Relaxed surfaces of Ba2CuNbO6 (Fm-3m)

Miller indices refer to the conventional cell with roughly a = 8.1 Å. A slab's termination, or an adsorbate's site, needn't be the most stable one. Unless it was free, the lattice is the bulk crystal's, which may come from another functional.

A (111) slab with H added as an adsorbate (8 Ba, 4 Cu, 1 H, 4 Nb and 24 O atoms, net moment 1 μB), relaxed in r2SCAN with the first 11 atoms held:
41
Lattice="5.7019 0 0 0 9.876 0 0 0 25.1111" pbc="T T F"
Cu 5.697 9.862 7.319
O 0 1.723 7.596
O 1.487 8.993 7.649
O 4.207 8.984 7.65
Ba 5.7 6.454 7.695
Ba 2.845 1.808 7.826
O 1.375 4.085 7.865
O 4.32 4.084 7.876
O 2.836 6.69 7.887
Nb 5.697 3.372 8.878
Nb 2.848 8.151 9.014
O 2.852 0.02 10.04
Ba 2.849 4.891 10.042
O 1.422 2.432 10.092
O 4.278 2.442 10.1
O 0.007 4.959 10.114
O 1.402 7.444 10.134
O 4.291 7.429 10.121
Ba 5.694 0.031 10.352
Cu 2.844 1.639 11.289
Cu 0.002 6.609 11.316
Ba 0.017 3.232 12.259
O 1.429 0.829 12.459
O 4.266 0.866 12.475
O 1.386 5.735 12.538
O 4.32 5.688 12.523
O 5.668 8.217 12.509
O 2.811 3.287 12.624
Ba 2.835 8.321 12.563
Nb 2.871 5.069 13.58
Nb 5.683 0.036 13.762
O 2.904 6.514 14.727
O 1.343 9.105 14.734
O 4.303 9.16 14.746
Ba 2.812 1.486 14.765
O 0.067 1.721 14.795
Ba 5.695 6.857 14.915
O 3.785 4.086 15.185
O 1.3 4.354 15.18
Cu 5.406 3.426 15.331
H 2.049 4.275 15.793

A (111) slab with H added as an adsorbate (8 Ba, 4 Cu, 1 H, 4 Nb and 24 O atoms, net moment 1 μB), relaxed in r2SCAN with the first 11 atoms held:
41
Lattice="5.7019 0 0 0 9.876 0 0 0 25.1111" pbc="T T F"
Cu 5.697 9.862 7.319
O 0 1.723 7.596
O 1.487 8.993 7.649
O 4.207 8.984 7.65
Ba 5.7 6.454 7.695
Ba 2.845 1.808 7.826
O 1.375 4.085 7.865
O 4.32 4.084 7.876
O 2.836 6.69 7.887
Nb 5.697 3.372 8.878
Nb 2.848 8.151 9.014
O 2.848 0.008 10.093
O 1.416 2.418 10.092
O 4.286 2.409 10.086
Ba 2.847 4.897 10.083
O 5.688 4.955 10.121
O 1.395 7.445 10.111
O 4.294 7.44 10.112
Ba 0 0.06 10.342
Cu 2.856 1.67 11.307
Cu 5.693 6.552 11.293
Ba 5.694 3.292 12.288
O 2.877 3.298 12.46
O 1.389 5.73 12.458
O 4.278 5.755 12.512
O 0.001 8.191 12.483
O 1.392 0.9 12.58
O 4.315 0.895 12.585
Ba 2.851 8.218 12.551
Nb 2.807 4.986 13.651
Nb 0.011 9.693 13.685
Ba 2.853 1.508 14.71
O 2.758 6.498 14.694
O 1.459 4.031 14.79
O 1.381 9.078 14.755
O 4.344 9.09 14.776
O 4.199 4.187 14.898
Ba 5.671 6.627 14.884
O 0.083 1.436 15.417
Cu 5.637 3.298 15.417
H 0.109 0.811 16.148

A (111) slab with H added as an adsorbate (8 Ba, 4 Cu, 1 H, 4 Nb and 24 O atoms, net moment 3 μB), relaxed in r2SCAN with the first 11 atoms held:
41
Lattice="5.7019 0 0 0 9.876 0 0 0 25.1111" pbc="T T F"
Cu 5.697 9.862 7.319
O 0 1.723 7.596
O 1.487 8.993 7.649
O 4.207 8.984 7.65
Ba 5.7 6.454 7.695
Ba 2.845 1.808 7.826
O 1.375 4.085 7.865
O 4.32 4.084 7.876
O 2.836 6.69 7.887
Nb 5.697 3.372 8.878
Nb 2.848 8.151 9.014
O 2.85 0.014 10.089
O 1.421 2.414 10.095
O 4.276 2.414 10.091
Ba 2.846 4.903 10.065
O 5.698 4.939 10.14
O 1.401 7.443 10.109
O 4.292 7.432 10.101
Ba 5.701 0.041 10.377
Cu 2.852 1.622 11.29
Cu 5.692 6.589 11.341
Ba 5.689 3.24 12.28
O 1.439 0.855 12.536
O 2.845 3.356 12.511
O 1.406 5.792 12.53
O 5.685 8.233 12.459
Ba 2.861 8.274 12.465
O 4.293 0.878 12.555
O 4.254 5.779 12.551
Nb 2.802 4.917 13.626
Nb 0.02 9.778 13.803
O 1.422 8.936 14.706
O 4.316 9.019 14.739
Ba 2.848 1.461 14.791
O 1.448 4.154 14.828
O 4.15 4.225 14.905
O 2.815 6.586 14.889
Ba 5.622 6.615 14.873
O 0.097 1.479 15.026
H 2.616 7.534 15.01
Cu 5.632 3.258 15.277

A (111) slab with H added as an adsorbate (8 Ba, 4 Cu, 1 H, 4 Nb and 24 O atoms, net moment 1 μB), relaxed in r2SCAN with the first 11 atoms held:
41
Lattice="5.7019 0 0 0 9.876 0 0 0 25.1111" pbc="T T F"
Cu 5.697 9.862 7.319
O 0 1.723 7.596
O 1.487 8.993 7.649
O 4.207 8.984 7.65
Ba 5.7 6.454 7.695
Ba 2.845 1.808 7.826
O 1.375 4.085 7.865
O 4.32 4.084 7.876
O 2.836 6.69 7.887
Nb 5.697 3.372 8.878
Nb 2.848 8.151 9.014
O 2.853 0.014 10.086
O 1.424 2.415 10.096
O 4.278 2.413 10.091
Ba 2.847 4.904 10.07
O 5.696 4.938 10.139
O 1.4 7.446 10.109
O 4.29 7.43 10.106
Ba 0.001 0.041 10.375
Cu 2.854 1.617 11.289
Cu 5.687 6.59 11.342
Ba 5.695 3.244 12.271
O 1.442 0.848 12.531
O 2.859 3.352 12.527
O 1.405 5.793 12.521
O 5.673 8.226 12.471
Ba 2.853 8.268 12.468
O 4.295 0.878 12.553
O 4.254 5.77 12.569
Nb 2.782 4.912 13.638
Nb 0.011 9.784 13.8
O 1.406 8.93 14.71
O 4.306 9.04 14.748
Ba 2.824 1.448 14.798
O 1.399 4.115 14.778
O 2.775 6.59 14.89
Ba 5.588 6.626 14.88
O 0.13 1.488 15.02
O 4.112 4.272 14.967
H 2.534 7.532 15.001
Cu 5.564 3.253 15.256

A (111) slab (8 Ba, 4 Cu, 4 Nb and 24 O atoms), relaxed in r2SCAN with the first 11 atoms held:
40
Lattice="5.7019 0 0 0 9.876 0 0 0 25.1111" pbc="T T F"
Cu 5.697 9.862 7.319
O 0 1.723 7.596
O 1.487 8.993 7.649
O 4.207 8.984 7.65
Ba 5.7 6.454 7.695
Ba 2.845 1.808 7.826
O 1.375 4.085 7.865
O 4.32 4.084 7.876
O 2.836 6.69 7.887
Nb 5.697 3.372 8.878
Nb 2.848 8.151 9.014
O 2.845 0.014 10.067
O 1.415 2.427 10.093
O 4.279 2.428 10.095
Ba 2.847 4.894 10.054
O 5.698 4.958 10.118
O 1.399 7.443 10.12
O 4.296 7.436 10.114
Ba 5.694 0.043 10.351
Cu 2.842 1.648 11.305
Cu 5.695 6.586 11.306
Ba 5.692 3.251 12.261
O 1.405 0.868 12.518
O 4.27 0.87 12.522
O 2.839 3.281 12.542
O 1.391 5.735 12.492
O 4.289 5.729 12.497
O 5.689 8.213 12.496
Ba 2.835 8.279 12.56
Nb 2.835 5.019 13.594
Nb 5.685 9.802 13.736
O 2.839 6.478 14.724
O 1.361 9.088 14.738
O 4.306 9.083 14.746
Ba 2.834 1.49 14.786
O 1.466 4.187 14.95
Ba 5.689 6.72 14.918
O 5.682 1.572 15.021
O 4.182 4.167 14.968
Cu 5.682 3.31 15.29
